Relaxed structures: I41/a SrWO4(001) on P-4m2 Si3Ge(110) [diamond structure (100)]

1 cell of SrWO4(001) on 1 of Si3Ge(110), with [010] along [1-10]; the film is strained by +1.7% and +1.2% in the plane and −1.8% along its normal. The learned potential PET-MAD placed the film on the substrate, for up to three pairs of terminations. DFT then relaxed up to 6 Å on each side of the interface, with the rest of the substrate held and the rest of the film rigid, and the same atoms of each slab alone.

The interface (9 Ge, 4 H, 28 O, 27 Si, 7 Sr and 7 W atoms), relaxed in r2SCAN+rVV10:
82
Lattice="5.4703 0 0 0 5.496 0 0 0 60.48" pbc="T T F"
H 3.181 0.549 7.52
H 4.9 2.248 7.514
Si 4.038 1.404 8.387
H 0.775 4.768 8.766
H 1.963 3.562 8.9
Ge 5.4 0.074 9.748
Si 2.776 2.713 9.806
Si 1.348 1.402 11.121
Si 4.125 4.102 11.121
Si 0.007 2.755 12.5
Ge 2.729 5.493 12.485
Si 4.098 1.408 13.855
Si 1.374 4.09 13.865
Ge 0 0 15.229
Si 2.735 2.748 15.229
Si 1.368 1.401 16.596
Si 4.103 4.095 16.596
Ge 2.735 0 17.964
Si 0 2.748 17.964
Si 4.103 1.401 19.331
Si 1.368 4.095 19.331
Ge 0 0 20.699
Si 2.735 2.748 20.699
Si 1.368 1.401 22.067
Si 4.103 4.095 22.067
Ge 2.735 0 23.434
Si 0 2.748 23.434
Si 4.103 1.401 24.802
Si 1.368 4.095 24.802
Ge 0 0 26.169
Si 2.735 2.748 26.169
Si 4.098 4.095 27.523
Si 1.378 1.387 27.567
Si 5.443 2.754 28.889
Ge 2.748 5.444 28.938
Si 4.13 1.383 30.276
Si 1.323 4.065 30.317
Ge 0.263 0.269 31.692
Si 2.642 2.59 31.66
Si 4.06 4.253 32.521
O 3.231 5.349 33.587
O 4.727 3.158 33.683
W 3.865 1.534 34.225
Sr 1.206 4.325 34.549
O 5.256 0.905 35.176
O 2.535 2.185 35.204
O 5.194 3.585 36.504
O 2.655 5.041 36.486
Sr 1.151 1.549 37.345
W 3.914 4.303 37.503
O 4.708 0.13 38.421
O 3.099 2.973 38.393
O 1.989 0.049 39.33
O 0.334 3.062 39.33
Sr 3.897 1.557 40.323
W 1.161 4.304 40.319
O 2.401 3.478 41.311
O 5.397 5.135 41.314
O 2.402 0.732 42.241
O 5.398 2.388 42.24
W 1.162 1.557 43.234
Sr 3.898 4.305 43.231
O 0.335 0.314 44.223
O 1.99 2.797 44.225
O 3.069 0.314 45.146
O 4.724 2.797 45.146
W 3.896 1.556 46.135
Sr 1.162 4.305 46.139
O 5.136 0.731 47.127
O 2.662 2.387 47.13
O 5.163 3.513 48.087
O 2.633 5.1 48.088
Sr 1.163 1.558 49.072
W 3.898 4.306 49.068
O 4.714 0.078 50.031
O 3.08 3.038 50.032
O 2.039 0.117 51.011
O 0.282 3.003 51.003
Sr 3.896 1.559 51.948
W 1.158 4.307 51.913
O 2.33 3.442 52.907
O 5.448 5.166 52.904

The strained slab of I41/a SrWO4(001) alone (28 O, 7 Sr and 7 W atoms), relaxed in r2SCAN+rVV10:
42
Lattice="5.4703 0 0 0 5.496 0 0 0 33.6" pbc="T T F"
O 3.059 0.365 7.131
O 4.758 2.706 7.131
W 3.91 1.534 8.139
Sr 1.176 4.28 8.089
O 5.212 0.649 9.045
O 2.611 2.417 9.051
O 5.173 3.458 9.995
O 2.649 5.102 9.995
Sr 1.175 1.53 10.973
W 3.91 4.278 10.968
O 4.706 0.044 11.953
O 3.115 3.015 11.952
O 2.003 0.022 12.9
O 0.348 3.035 12.9
Sr 3.911 1.531 13.893
W 1.175 4.278 13.89
O 2.415 3.452 14.881
O 5.41 5.109 14.885
O 2.415 0.706 15.812
O 5.411 2.361 15.81
W 1.176 1.53 16.805
Sr 3.912 4.278 16.801
O 0.349 0.287 17.794
O 2.003 2.77 17.796
O 3.083 0.287 18.716
O 4.738 2.77 18.716
W 3.91 1.53 19.706
Sr 1.176 4.279 19.709
O 5.15 0.704 20.698
O 2.675 2.361 20.701
O 5.177 3.487 21.658
O 2.647 5.074 21.659
Sr 1.177 1.531 22.643
W 3.911 4.279 22.639
O 4.728 0.052 23.602
O 3.094 3.011 23.603
O 2.053 0.09 24.582
O 0.295 2.977 24.574
Sr 3.91 1.533 25.519
W 1.172 4.281 25.483
O 2.344 3.415 26.477
O 5.462 5.14 26.474
